Relaxed structures: I41/amd Sn(101) on Fm-3m Ir2P(111)

4 cells of Sn(101) on 6 of Ir2P(111), with [10-1] along [1-21]; the film is strained by +1.9% and +0.5% in the plane and −1.0% along its normal. The learned potential PET-MAD placed the film on the substrate, for up to three pairs of terminations. DFT then relaxed up to 6 Å on each side of the interface, with the rest of the substrate held and the rest of the film rigid, and the same atoms of each slab alone.

The strained slab of I41/amd Sn(101) alone (Sn40), relaxed in r2SCAN+rVV10:
40
Lattice="0 6.774 0 -11.733 0 0 0 0 25.6" pbc="T T F"
Sn -5.874 1.662 7.302
Sn -0.007 1.662 7.302
Sn -8.807 5.049 7.302
Sn -2.94 5.049 7.302
Sn -8.807 1.195 7.599
Sn -2.941 1.195 7.599
Sn -5.874 4.582 7.599
Sn -0.008 4.582 7.599
Sn -8.806 3.281 9.776
Sn -2.939 3.282 9.776
Sn -5.872 6.668 9.776
Sn -0.006 6.669 9.776
Sn -5.872 2.958 10.266
Sn -0.006 2.958 10.266
Sn -8.805 6.345 10.266
Sn -2.939 6.345 10.266
Sn -8.805 1.743 12.456
Sn -2.938 1.743 12.456
Sn -5.871 5.13 12.456
Sn -0.005 5.13 12.456
Sn -5.873 1.334 13.145
Sn -0.007 1.334 13.145
Sn -8.806 4.721 13.145
Sn -2.94 4.721 13.145
Sn -8.805 0.143 15.336
Sn -2.939 0.143 15.336
Sn -5.872 3.53 15.336
Sn -0.006 3.53 15.336
Sn -8.806 3.16 15.856
Sn -2.94 3.16 15.856
Sn -5.873 6.547 15.856
Sn -0.007 6.547 15.856
Sn -11.731 1.966 17.998
Sn -5.865 1.966 17.998
Sn -8.798 5.353 17.998
Sn -2.932 5.353 17.998
Sn -8.801 1.503 18.428
Sn -2.934 1.503 18.428
Sn -5.867 4.89 18.428
Sn -0.001 4.89 18.428
